Relaxed structures from a DFT study of P on S's site in free-standing monolayer 1T-SnS2

They can include metastable forms and reference structures, such as a clean host or a free molecule. Learned potentials proposed many of the starting structures, and made any amorphous part.

A slab (PS71Sn36, charge +2, net moment 1 μB), relaxed in r2SCAN+rVV10:
108
Lattice="21.931 0 0 -10.9655 18.9928 0 0 0 19" pbc="T T F"
S 0.141 4.299 7.656
S 3.828 4.276 7.785
S 1.881 7.432 7.847
S -1.839 7.451 7.807
S 14.567 4.223 7.935
S 18.227 4.168 7.857
S 5.536 7.406 7.917
S 16.425 7.389 7.911
S -3.674 10.602 7.934
S 0.008 10.602 7.917
S 3.676 10.573 7.945
S 7.364 4.205 7.991
S 10.983 4.198 8.029
S 9.166 7.373 7.977
S 12.794 7.379 7.975
S 7.327 10.538 7.968
S 10.98 10.535 7.986
S 14.615 10.563 7.977
S 5.481 13.717 8.011
S 9.145 13.672 7.998
S 12.794 13.729 8.035
S -5.505 13.764 8.025
S -1.836 13.762 8.005
S 1.835 13.754 8.009
S 20.052 0.911 8.074
S 5.443 1.042 8.054
S 12.835 1.045 8.103
S 9.145 1.051 8.07
S -7.362 16.926 8.104
S -3.676 16.905 8.064
S 0.007 16.905 8.068
S 3.674 16.909 8.096
S 7.298 16.856 8.087
S 10.962 16.881 8.116
S 16.553 1.032 8.197
S 1.63 1.06 8.183
Sn -1.686 3.345 8.965
Sn 2.049 3.301 9.112
Sn 0.015 6.441 9.238
Sn 16.322 3.233 9.342
Sn -3.646 6.411 9.31
Sn 3.703 6.385 9.33
Sn 5.555 3.166 9.448
Sn 7.338 6.335 9.432
Sn 14.614 6.356 9.423
Sn -5.479 9.53 9.409
Sn 1.838 9.541 9.373
Sn 5.494 9.495 9.419
Sn -1.827 9.551 9.351
Sn -0.002 12.687 9.444
Sn 7.307 -0.002 9.533
Sn 9.159 3.164 9.511
Sn 12.772 3.158 9.522
Sn 10.975 6.328 9.467
Sn 9.151 9.478 9.45
Sn 12.804 9.487 9.452
Sn 7.298 12.606 9.463
Sn 10.982 12.611 9.479
Sn -7.307 12.662 9.48
Sn -3.66 12.691 9.456
Sn 3.651 12.656 9.457
Sn 9.123 15.685 9.506
Sn -5.492 15.842 9.535
Sn -1.833 15.837 9.518
Sn 1.822 15.825 9.528
Sn 5.468 15.769 9.539
Sn 3.633 0.009 9.583
Sn 12.787 15.788 9.565
Sn -0.003 18.985 9.553
Sn 3.651 18.967 9.613
Sn 7.332 18.835 9.665
Sn 10.85 18.828 9.707
S -1.799 5.319 10.64
S 1.756 5.201 10.7
S 16.542 5.236 10.828
S -3.633 8.448 10.826
S 0.008 8.437 10.793
S 3.626 8.407 10.849
S 3.581 2.22 10.866
S 5.446 5.29 10.855
S 9.141 5.285 10.941
S 12.839 5.283 10.931
S 7.304 8.423 10.9
S 10.984 8.426 10.924
S 14.668 8.421 10.899
S -5.47 11.6 10.918
S -1.824 11.594 10.887
S 1.82 11.589 10.897
S 5.463 11.555 10.919
S 9.139 11.564 10.929
S 12.816 11.567 10.941
P -1.11 1.999 11.02
S 7.302 2.128 10.976
S 10.979 2.117 11.008
S 14.706 2.156 10.985
S 3.643 14.735 10.982
S 7.288 14.664 10.973
S 10.967 14.683 10.986
S -7.309 14.76 10.997
S -3.659 14.769 10.973
S -0.007 14.757 10.968
S -1.839 17.939 11.006
S 1.817 17.928 11.038
S -5.499 17.961 11.018
S 9.082 17.643 11.099
S -9.158 17.946 11.081
S 5.47 17.885 11.077
S 18.788 1.823 11.344

A slab (PS71Sn36, net moment 1 μB), relaxed in r2SCAN+rVV10:
108
Lattice="21.931 0 0 -10.9655 18.9928 0 0 0 19" pbc="T T F"
S 5.484 1.056 8.033
S 9.138 1.055 8.007
S 12.794 1.055 8.01
S 16.447 1.056 8.039
S 3.661 4.225 8.05
S 7.311 4.222 8.018
S 10.966 4.222 8.007
S 14.621 4.221 8.02
S -1.828 7.384 8.038
S 1.828 7.385 8.037
S 5.483 7.386 8.019
S 9.138 7.387 8.009
S 12.794 7.386 8.01
S 16.448 7.385 8.021
S 0 10.549 8.013
S -3.654 10.551 8.01
S 3.654 10.551 8.01
S 7.311 10.552 8.008
S 10.965 10.553 8.01
S 14.619 10.551 8.007
S -5.483 13.717 8.009
S -1.828 13.716 8.003
S 1.828 13.716 8.004
S 5.482 13.717 8.011
S 9.138 13.719 8.022
S 12.792 13.718 8.021
S -7.311 16.882 8.035
S -3.656 16.883 8.01
S 0.001 16.882 8.003
S 3.657 16.883 8.014
S 7.309 16.881 8.039
S 1.841 1.05 8.076
S 20.087 1.049 8.079
S -0.001 4.23 8.084
S 18.271 4.223 8.055
S 10.965 16.881 8.056
Sn 7.316 -0.002 9.48
Sn 10.965 -0.001 9.47
Sn 1.89 3.199 9.544
Sn 5.507 3.162 9.504
Sn 9.145 3.165 9.475
Sn 12.786 3.165 9.477
Sn 16.422 3.163 9.508
Sn 0.001 6.339 9.521
Sn 7.316 6.334 9.483
Sn 10.965 6.332 9.475
Sn 14.616 6.334 9.485
Sn -3.665 6.353 9.508
Sn 3.667 6.354 9.507
Sn -5.486 9.503 9.477
Sn -1.829 9.502 9.484
Sn 1.829 9.502 9.484
Sn 5.486 9.503 9.477
Sn 9.139 9.497 9.476
Sn 12.792 9.497 9.475
Sn -7.307 12.657 9.476
Sn -3.654 12.662 9.47
Sn 0 12.663 9.469
Sn 3.654 12.662 9.472
Sn 7.306 12.658 9.479
Sn 10.965 12.658 9.485
Sn -9.125 15.81 9.508
Sn -5.478 15.824 9.482
Sn -1.826 15.826 9.468
Sn 1.826 15.826 9.47
Sn 5.478 15.823 9.486
Sn 9.123 15.811 9.51
Sn 10.965 18.933 9.549
Sn -7.303 18.988 9.515
Sn 3.649 18.991 9.485
Sn 7.302 18.988 9.521
Sn 20.041 3.196 9.552
P 0.001 2.114 10.906
S 10.965 2.108 10.94
S 9.144 5.277 10.942
S 12.786 5.277 10.943
S 7.314 8.446 10.943
S 10.966 8.441 10.94
S 14.617 8.447 10.943
S -5.481 11.608 10.941
S -1.827 11.614 10.94
S 1.827 11.614 10.941
S 5.481 11.608 10.942
S 9.136 11.601 10.944
S 12.795 11.601 10.943
S -3.648 14.769 10.939
S -0.001 14.772 10.935
S 3.647 14.768 10.942
S -1.821 17.934 10.939
S 1.82 17.933 10.941
S 3.719 2.107 10.991
S 7.339 2.109 10.953
S 14.591 2.109 10.957
S 18.211 2.107 10.997
S -1.856 5.33 10.995
S 1.858 5.329 10.993
S 5.499 5.284 10.959
S 16.432 5.284 10.962
S -3.668 8.466 10.956
S 0 8.461 10.962
S 3.668 8.466 10.956
S 7.294 14.749 10.959
S -7.294 14.75 10.955
S 10.966 14.755 10.962
S -9.103 17.888 10.993
S -5.464 17.928 10.957
S 5.464 17.927 10.962
S 9.104 17.887 10.997

A slab (PS71Sn36, net moment 1 μB), relaxed in r2SCAN+rVV10:
108
Lattice="21.931 0 0 -10.9655 18.9928 0 0 0 19" pbc="T T F"
S 0.141 4.301 7.699
S 3.847 4.288 7.823
S 20.012 0.891 7.906
S -1.849 7.443 7.879
S 1.864 7.418 7.906
S 7.377 4.208 8.049
S 18.285 4.201 7.955
S 5.541 7.402 7.973
S 16.435 7.375 8.014
S 7.333 10.532 8.012
S 10.986 10.527 8.038
S -3.683 10.599 7.971
S 0.002 10.596 7.951
S 3.67 10.56 7.983
S 14.618 10.559 8.024
S 1.821 13.741 8.028
S 5.469 13.703 8.029
S 9.15 13.67 8.022
S -5.51 13.763 8.041
S -1.845 13.76 8.022
S 1.669 1.065 8.147
S 5.447 1.051 8.077
S 9.14 1.054 8.114
S 11.018 4.195 8.127
S 12.822 7.349 8.079
S 9.182 7.364 8.051
S 12.784 13.742 8.059
S 7.279 16.817 8.055
S -7.364 16.927 8.104
S -3.682 16.909 8.08
S -0.015 16.908 8.09
S 3.645 16.894 8.109
S 10.96 16.933 8.141
S 16.454 0.991 8.163
S 12.805 1.054 8.16
S 14.649 4.183 8.151
Sn -1.666 3.199 8.979
Sn 2.035 3.3 9.113
Sn -0.016 6.406 9.316
Sn -3.627 6.358 9.434
Sn 3.691 6.38 9.382
Sn -1.833 9.531 9.394
Sn 1.827 9.528 9.41
Sn 5.547 3.165 9.486
Sn 7.345 6.332 9.493
Sn -5.474 9.51 9.462
Sn 5.493 9.495 9.463
Sn 9.158 9.479 9.504
Sn 12.814 9.482 9.512
Sn 7.297 12.622 9.486
Sn 10.98 12.631 9.508
Sn -7.318 12.672 9.501
Sn -3.669 12.686 9.473
Sn -0.01 12.681 9.463
Sn 3.648 12.659 9.48
Sn 9.117 15.731 9.504
Sn -1.841 15.84 9.532
Sn 1.819 15.827 9.543
Sn 5.469 15.792 9.544
Sn -5.511 15.851 9.543
Sn 7.32 18.892 9.538
Sn 3.595 0.017 9.582
Sn 7.296 0.003 9.558
Sn 12.821 3.147 9.639
Sn 9.172 3.161 9.575
Sn 16.462 3.16 9.627
Sn 11 6.318 9.562
Sn 14.656 6.323 9.562
Sn 12.754 15.838 9.578
Sn 0.002 18.989 9.593
Sn 3.662 18.974 9.638
Sn 10.769 18.967 9.725
S 1.784 5.201 10.74
S -1.763 5.328 10.746
S 0.024 8.447 10.842
S 3.571 2.222 10.882
S 5.45 5.29 10.902
S 3.631 8.412 10.891
S -3.623 8.476 10.889
S -5.476 11.617 10.943
S -1.826 11.608 10.909
S 1.818 11.592 10.92
S 5.46 11.559 10.946
S 7.285 2.126 11.017
S 9.131 5.289 11.012
S 16.536 5.379 11.018
S 7.304 8.43 10.951
S 10.976 8.44 10.992
S 14.657 8.456 10.974
S 9.136 11.574 10.96
S 12.807 11.59 10.974
S 3.644 14.727 10.992
S 7.28 14.663 10.977
S 10.955 14.698 10.998
S -7.326 14.776 11.001
S -3.67 14.774 10.98
S -0.018 14.752 10.979
S -1.853 17.932 11.029
S -5.516 17.969 11.023
P -1.055 2.074 11.146
S 10.956 2.105 11.074
S 14.597 2.07 11.134
S 12.823 5.287 11.054
S 9.023 17.659 11.068
S 1.808 17.906 11.059
S 5.491 17.878 11.052
S -9.174 17.967 11.069
S 18.785 1.747 11.301

A slab (PS71Sn36, charge +1), relaxed in r2SCAN+rVV10:
108
Lattice="21.931 0 0 -10.9655 18.9928 0 0 0 19" pbc="T T F"
S 0.131 4.291 7.729
S 3.841 4.286 7.849
S 20.027 0.881 7.945
S -1.843 7.449 7.884
S 1.865 7.413 7.925
S 14.603 4.216 8.026
S 18.27 4.154 7.961
S 5.534 7.402 7.984
S 9.172 7.368 8.04
S 12.811 7.37 8.049
S 16.448 7.372 8.003
S 7.327 10.532 8.013
S 10.986 10.534 8.039
S -3.676 10.598 7.997
S -0.002 10.593 7.973
S 3.666 10.556 7.992
S 14.62 10.56 8.039
S 1.819 13.741 8.036
S 5.47 13.7 8.028
S 9.15 13.68 8.032
S -1.847 13.759 8.05
S 5.441 1.048 8.113
S 9.138 1.056 8.124
S 12.817 1.051 8.137
S 7.369 4.206 8.058
S 10.996 4.199 8.096
S 12.79 13.747 8.086
S -5.509 13.767 8.075
S 7.284 16.832 8.067
S -7.364 16.933 8.149
S -3.685 16.908 8.111
S -0.01 16.904 8.099
S 3.649 16.893 8.092
S 16.488 1.039 8.152
S 1.65 1.071 8.205
S 10.958 16.939 8.181
Sn -1.655 3.181 9.028
Sn 2.041 3.301 9.149
Sn -0.01 6.404 9.327
Sn 16.392 3.196 9.426
Sn -3.617 6.377 9.417
Sn 3.693 6.38 9.403
Sn -1.83 9.537 9.418
Sn 1.828 9.528 9.43
Sn 5.55 3.166 9.513
Sn 7.341 6.335 9.497
Sn 10.988 6.326 9.532
Sn 14.639 6.339 9.506
Sn -5.474 9.521 9.477
Sn 5.492 9.495 9.47
Sn 9.154 9.483 9.5
Sn 12.81 9.488 9.51
Sn 7.298 12.618 9.487
Sn 10.979 12.63 9.52
Sn -7.318 12.676 9.529
Sn -3.668 12.69 9.508
Sn -0.008 12.682 9.486
Sn 3.648 12.655 9.485
Sn 9.12 15.724 9.525
Sn 1.821 15.823 9.543
Sn 5.473 15.782 9.536
Sn 3.598 0.016 9.634
Sn 7.295 0.001 9.585
Sn 9.168 3.164 9.573
Sn 12.803 3.154 9.579
Sn -1.841 15.839 9.557
Sn 12.755 15.836 9.616
Sn -5.51 15.851 9.583
Sn 7.341 18.884 9.575
Sn -0.001 18.985 9.591
Sn 3.662 18.961 9.609
Sn 10.77 18.962 9.779
S -1.786 5.322 10.737
S 1.772 5.191 10.765
S 3.578 2.227 10.919
S 16.542 5.227 10.916
S 5.455 5.293 10.922
S 0.013 8.44 10.859
S 3.631 8.412 10.909
S -3.635 8.458 10.902
S -1.826 11.601 10.937
S 1.821 11.594 10.936
S 7.308 2.129 11.035
S 14.72 2.128 11.03
S 9.148 5.286 11.004
S 12.842 5.276 11.001
S 7.308 8.43 10.954
S 10.985 8.43 10.981
S 14.665 8.424 10.966
S -5.48 11.61 10.971
S 5.462 11.56 10.951
S 9.134 11.571 10.965
S 12.809 11.574 10.988
S 3.644 14.739 10.99
S 7.276 14.663 10.982
S 10.949 14.692 11.024
S -7.326 14.774 11.038
S -3.666 14.775 11.015
S -0.006 14.761 10.997
S -1.84 17.939 11.046
S 5.481 17.89 11.038
S 10.991 2.111 11.057
S 9.021 17.65 11.103
S 1.823 17.923 11.051
S -9.184 17.97 11.118
S -5.509 17.968 11.063
P -1.082 2.068 11.2
S 18.726 1.79 11.271

A slab (PS71Sn36, charge +1), relaxed in r2SCAN+rVV10:
108
Lattice="21.931 0 0 -10.9655 18.9928 0 0 0 19" pbc="T T F"
S 10.963 16.953 7.907
S 9.169 1.05 8.034
S 12.763 1.049 8.039
S 2.062 1.14 7.966
S 5.58 1.069 8.034
S 19.858 1.148 7.986
S 7.393 4.246 8.032
S 10.97 4.242 8.036
S 14.552 4.244 8.046
S 3.836 4.277 8.022
S 9.154 7.416 8.04
S 12.784 7.414 8.044
S 7.319 10.574 8.028
S 10.967 10.583 8.017
S 14.615 10.571 8.03
S -5.458 13.69 8.015
S -1.815 13.666 8.043
S 1.813 13.667 8.043
S 5.457 13.69 8.016
S 9.136 13.758 7.987
S 12.794 13.758 7.986
S -7.259 16.871 7.971
S -3.623 16.86 8.02
S -0.001 16.852 8.035
S 3.62 16.861 8.024
S 7.256 16.871 7.977
S 16.349 1.072 8.053
S 18.129 4.258 8.075
S -1.791 7.259 8.138
S 1.787 7.263 8.127
S 5.516 7.412 8.052
S 16.423 7.402 8.066
S -3.635 10.496 8.06
S -0.001 10.472 8.083
S 3.636 10.499 8.057
S 0.009 3.758 8.457
Sn -0.007 0.105 9.246
Sn -9.133 15.886 9.424
Sn 9.131 15.883 9.426
Sn -7.227 18.947 9.45
Sn 5.668 3.163 9.519
Sn 9.191 3.168 9.511
Sn 12.74 3.167 9.515
Sn 16.263 3.16 9.546
Sn 3.735 6.38 9.544
Sn 7.36 6.364 9.52
Sn 10.967 6.363 9.518
Sn 14.574 6.363 9.531
Sn 5.511 9.528 9.515
Sn 9.151 9.539 9.5
Sn 12.782 9.539 9.501
Sn 16.422 9.526 9.519
Sn -3.645 12.633 9.506
Sn -0.001 12.621 9.527
Sn 3.644 12.633 9.506
Sn -7.318 12.696 9.476
Sn 7.319 12.695 9.478
Sn 10.966 12.713 9.456
Sn -5.453 15.8 9.468
Sn -1.816 15.791 9.498
Sn 1.813 15.79 9.5
Sn 5.45 15.797 9.472
Sn 7.222 18.941 9.46
Sn -3.601 18.966 9.496
Sn -0.002 18.969 9.503
Sn 3.597 18.964 9.505
Sn 2.298 3.164 9.567
Sn 18.201 6.375 9.57
Sn -1.825 9.451 9.557
Sn 1.826 9.452 9.552
Sn 19.629 3.138 9.662
Sn 0.001 6.246 9.69
P 0 2.433 10.382
S -9.169 18.04 10.838
S 9.166 18.035 10.847
S 9.15 11.664 10.944
S 12.782 11.665 10.944
S -7.324 14.819 10.921
S 7.324 14.816 10.924
S 10.966 14.858 10.888
S -5.448 17.908 10.944
S 3.893 2.046 11.045
S 7.408 2.094 10.995
S 10.962 2.097 10.989
S 14.511 2.091 11.008
S 1.964 5.241 11.03
S 5.553 5.276 10.986
S 9.163 5.291 10.984
S 12.767 5.29 10.989
S 16.377 5.276 11.009
S -3.69 8.461 11.017
S 3.692 8.456 11.006
S 7.335 8.474 10.979
S 10.966 8.484 10.973
S 14.598 8.476 10.985
S -5.5 11.633 10.968
S -1.827 11.571 10.995
S 1.827 11.57 10.994
S 5.5 11.631 10.967
S -3.648 14.749 10.96
S -0.002 14.739 10.978
S 3.645 14.746 10.962
S -1.813 17.906 10.974
S 1.807 17.904 10.978
S 5.443 17.899 10.952
S 18.007 2.023 11.093
S -1.951 5.256 11.061
S 0.004 8.387 11.059

A slab (PS71Sn36, charge +2, net moment 1 μB), relaxed in HSE06:
108
Lattice="21.9573 0 0 -10.9787 19.0156 0 0 0 19" pbc="T T F"
S 0.129 4.303 7.656
S 3.835 4.291 7.774
S 1.878 7.439 7.848
S -1.845 7.461 7.807
S 14.563 4.239 7.914
S 18.249 4.17 7.859
S 5.539 7.42 7.918
S 16.442 7.395 7.91
S -3.683 10.614 7.931
S 0.003 10.615 7.915
S 3.674 10.585 7.943
S 5.447 1.047 8.049
S 7.367 4.215 7.991
S 10.985 4.209 8.025
S 9.17 7.386 7.978
S 12.8 7.393 7.971
S 10.986 10.55 7.983
S 7.33 10.553 7.968
S 14.628 10.574 7.972
S 5.481 13.734 8.007
S 9.149 13.69 7.994
S 12.805 13.744 8.027
S -5.516 13.781 8.018
S -1.844 13.779 8
S 1.83 13.772 8.004
S 20.071 0.91 8.085
S 12.842 1.048 8.096
S 9.15 1.055 8.065
S -3.686 16.927 8.058
S 0 16.927 8.062
S 3.672 16.932 8.092
S 7.3 16.882 8.091
S 10.97 16.899 8.108
S -7.377 16.952 8.099
S 16.573 1.036 8.203
S 1.627 1.071 8.186
Sn -1.692 3.354 8.959
Sn 2.059 3.311 9.082
Sn 0.01 6.451 9.224
Sn 16.312 3.244 9.3
Sn -3.654 6.419 9.296
Sn 3.705 6.397 9.314
Sn -1.834 9.564 9.334
Sn 5.562 3.171 9.431
Sn 7.342 6.346 9.42
Sn 14.623 6.368 9.4
Sn -5.491 9.542 9.39
Sn 5.495 9.509 9.405
Sn 9.156 9.493 9.436
Sn 12.814 9.502 9.434
Sn 1.835 9.555 9.356
Sn 7.3 12.624 9.445
Sn -3.67 12.708 9.435
Sn -0.008 12.704 9.424
Sn 3.649 12.673 9.437
Sn 7.312 0 9.512
Sn 9.163 3.17 9.494
Sn 12.772 3.163 9.499
Sn 10.981 6.339 9.451
Sn 10.991 12.628 9.458
Sn -7.321 12.677 9.457
Sn 9.127 15.703 9.488
Sn 1.818 15.846 9.506
Sn 5.468 15.789 9.519
Sn 12.799 15.806 9.54
Sn -5.504 15.863 9.513
Sn -1.841 15.858 9.497
Sn -0.01 19.009 9.531
Sn 3.635 0.014 9.564
Sn 3.648 18.992 9.593
Sn 10.856 18.84 9.691
Sn 7.339 18.855 9.668
S -1.804 5.332 10.615
S 1.759 5.203 10.662
S 3.591 2.228 10.828
S 16.55 5.232 10.784
S 5.447 5.298 10.824
S 0.004 8.45 10.762
S 3.626 8.42 10.818
S -3.644 8.459 10.793
S 7.309 2.131 10.944
S 14.705 2.166 10.941
S 9.147 5.293 10.911
S 12.849 5.29 10.893
S 7.307 8.437 10.871
S 10.993 8.438 10.892
S 14.68 8.431 10.863
S -5.482 11.615 10.882
S -1.832 11.611 10.852
S 1.816 11.606 10.863
S 5.463 11.572 10.886
S 9.145 11.581 10.895
S 12.827 11.583 10.905
S 7.289 14.681 10.939
S 10.979 14.7 10.948
S -3.67 14.789 10.935
S -0.013 14.777 10.931
S 3.64 14.754 10.945
P -1.123 1.976 10.987
S 10.983 2.121 10.973
S -7.322 14.779 10.957
S 5.464 17.904 11.046
S -9.173 17.969 11.044
S -5.51 17.984 10.981
S -1.847 17.961 10.969
S 1.812 17.952 11.001
S 9.095 17.653 11.075
S 18.815 1.785 11.344

A slab (PS71Sn36, charge -1), relaxed in r2SCAN+rVV10:
108
Lattice="21.931 0 0 -10.9655 18.9928 0 0 0 19" pbc="T T F"
S 0.001 10.55 7.949
S -5.484 13.717 7.949
S -1.828 13.716 7.934
S 1.83 13.716 7.935
S -3.656 16.884 7.946
S 0 16.885 7.935
S 3.656 16.884 7.947
S 1.861 1.038 7.983
S 20.07 1.037 7.982
S 5.488 1.058 7.982
S 9.137 1.058 7.955
S 12.794 1.058 7.954
S 16.443 1.057 7.981
S 7.294 4.219 7.988
S 10.965 4.222 7.967
S 14.636 4.219 7.984
S 18.317 4.197 8.048
S 0 4.26 7.985
S -1.831 7.389 7.982
S 1.832 7.389 7.985
S 5.473 7.373 7.988
S 9.133 7.383 7.975
S 12.797 7.383 7.972
S 16.458 7.373 7.983
S -3.656 10.55 7.952
S 3.657 10.549 7.955
S 7.311 10.55 7.965
S 10.964 10.556 7.971
S 14.619 10.55 7.962
S 5.484 13.716 7.952
S 9.143 13.731 7.981
S 12.787 13.732 7.979
S -7.309 16.879 7.978
S 7.309 16.878 7.978
S 10.965 16.93 8.043
S 3.615 4.198 8.051
Sn 7.305 0.002 9.425
Sn 10.966 0.001 9.41
Sn 14.626 0.001 9.424
Sn 9.133 3.163 9.432
Sn 12.797 3.163 9.43
Sn 7.301 6.326 9.45
Sn 10.965 6.33 9.434
Sn 14.629 6.326 9.446
Sn -5.479 9.495 9.427
Sn -1.826 9.492 9.425
Sn 1.826 9.492 9.427
Sn 5.478 9.494 9.432
Sn 9.137 9.497 9.433
Sn 12.794 9.498 9.431
Sn -7.31 12.667 9.424
Sn -3.656 12.662 9.406
Sn 0 12.66 9.399
Sn 3.656 12.662 9.409
Sn 7.31 12.667 9.428
Sn 10.965 12.673 9.442
Sn -5.486 15.832 9.421
Sn -1.829 15.829 9.398
Sn 1.829 15.829 9.399
Sn 5.486 15.831 9.423
Sn 3.641 0.009 9.454
Sn 18.291 0.009 9.454
Sn 0 0.068 9.536
Sn -1.77 3.132 9.54
Sn 1.769 3.132 9.54
Sn 5.466 3.155 9.474
Sn 16.464 3.155 9.471
Sn -3.638 6.322 9.472
Sn 0 6.315 9.458
Sn 3.638 6.322 9.476
Sn -9.137 15.847 9.466
Sn 9.137 15.847 9.467
S 7.337 2.105 10.906
S 10.966 2.106 10.887
S 14.595 2.105 10.905
S 5.495 5.282 10.931
S 9.144 5.275 10.902
S 12.788 5.276 10.9
S 16.436 5.283 10.927
S 7.313 8.448 10.902
S 10.966 8.442 10.898
S 14.618 8.448 10.898
S -3.665 8.467 10.904
S -0.001 8.466 10.897
S 3.664 8.468 10.908
S -5.48 11.61 10.882
S -1.827 11.618 10.873
S 1.826 11.618 10.875
S 5.48 11.611 10.886
S 9.135 11.603 10.898
S 12.797 11.603 10.895
S -7.294 14.752 10.9
S -3.646 14.769 10.871
S 0 14.773 10.861
S 3.646 14.769 10.873
S 7.294 14.753 10.902
S 10.966 14.759 10.923
S -5.463 17.925 10.894
S -1.82 17.931 10.874
S 1.82 17.931 10.874
S 5.463 17.926 10.894
S 3.715 2.085 10.957
S 18.215 2.086 10.955
S -1.838 5.34 10.957
S 1.836 5.339 10.959
S -9.088 17.897 10.953
S 9.088 17.897 10.953
P 0 2.109 11.066

A slab (PS71Sn36, charge -2, net moment 1 μB), relaxed in r2SCAN+rVV10:
108
Lattice="21.931 0 0 -10.9655 18.9928 0 0 0 19" pbc="T T F"
S 0 10.54 7.946
S 14.617 10.537 7.948
S -3.656 10.551 7.945
S -5.475 13.721 7.948
S -1.839 13.722 7.939
S 1.84 13.722 7.944
S 0.001 16.882 7.948
S 1.862 1.033 7.979
S 20.064 1.034 7.983
S 5.48 1.059 7.978
S 9.147 1.059 7.956
S 12.782 1.058 7.957
S 16.449 1.056 7.981
S 3.615 4.187 8.039
S 7.294 4.215 7.979
S 10.962 4.205 7.957
S 14.632 4.214 7.976
S 18.312 4.183 8.037
S -0.002 4.253 7.975
S -1.823 7.392 7.97
S 1.823 7.393 7.973
S 5.481 7.377 7.974
S 9.12 7.387 7.959
S 12.805 7.386 7.956
S 16.446 7.376 7.967
S 3.655 10.55 7.954
S 7.308 10.537 7.956
S 10.962 10.555 7.959
S 5.472 13.72 7.956
S 9.149 13.733 7.977
S 12.776 13.733 7.972
S -7.309 16.876 7.977
S -3.655 16.872 7.951
S 3.654 16.87 7.957
S 7.305 16.875 7.984
S 10.962 16.914 8.04
Sn 7.305 0 9.429
Sn 10.963 0 9.42
Sn 14.622 -0.001 9.432
Sn 9.133 3.162 9.428
Sn 12.794 3.163 9.427
Sn 0.002 6.313 9.444
Sn 7.303 6.324 9.437
Sn 10.964 6.328 9.424
Sn 14.626 6.325 9.433
Sn -5.482 9.492 9.416
Sn -1.829 9.49 9.419
Sn 1.824 9.49 9.425
Sn 5.479 9.493 9.425
Sn 9.136 9.494 9.423
Sn 12.791 9.494 9.417
Sn -7.313 12.662 9.419
Sn -3.658 12.659 9.408
Sn -0.002 12.658 9.406
Sn 3.655 12.659 9.417
Sn 7.31 12.663 9.428
Sn 10.963 12.668 9.437
Sn -5.488 15.828 9.425
Sn -1.831 15.826 9.41
Sn 1.827 15.825 9.415
Sn 5.485 15.827 9.432
Sn 3.641 0.006 9.451
Sn 18.287 0.006 9.459
Sn 0 0.066 9.537
Sn -1.773 3.132 9.536
Sn 1.769 3.134 9.53
Sn 5.464 3.155 9.468
Sn 16.46 3.154 9.465
Sn -3.641 6.32 9.457
Sn 3.641 6.324 9.466
Sn -9.139 15.84 9.463
Sn 9.137 15.842 9.467
S 7.334 2.117 10.906
S 10.965 2.109 10.89
S 14.595 2.117 10.906
S -1.832 5.335 10.945
S 1.829 5.332 10.949
S 5.502 5.277 10.923
S 9.132 5.27 10.897
S 12.797 5.271 10.894
S 16.426 5.279 10.918
S 7.312 8.443 10.893
S 14.615 8.445 10.886
S -3.667 8.473 10.895
S -0.004 8.458 10.891
S 3.663 8.473 10.904
S 10.965 8.452 10.889
S -5.474 11.6 10.88
S -1.841 11.606 10.877
S 1.835 11.606 10.882
S 5.47 11.599 10.889
S 9.145 11.592 10.895
S 12.785 11.592 10.89
S -7.296 14.758 10.901
S -3.651 14.763 10.878
S -0.002 14.781 10.877
S 3.647 14.765 10.886
S 7.295 14.759 10.909
S 10.965 14.752 10.922
S -9.087 17.892 10.95
S -5.475 17.918 10.898
S -1.813 17.925 10.886
S 1.811 17.926 10.888
S 5.472 17.921 10.904
S 3.712 2.084 10.951
S 18.215 2.088 10.954
S 9.086 17.893 10.954
P 0.002 2.12 11.061
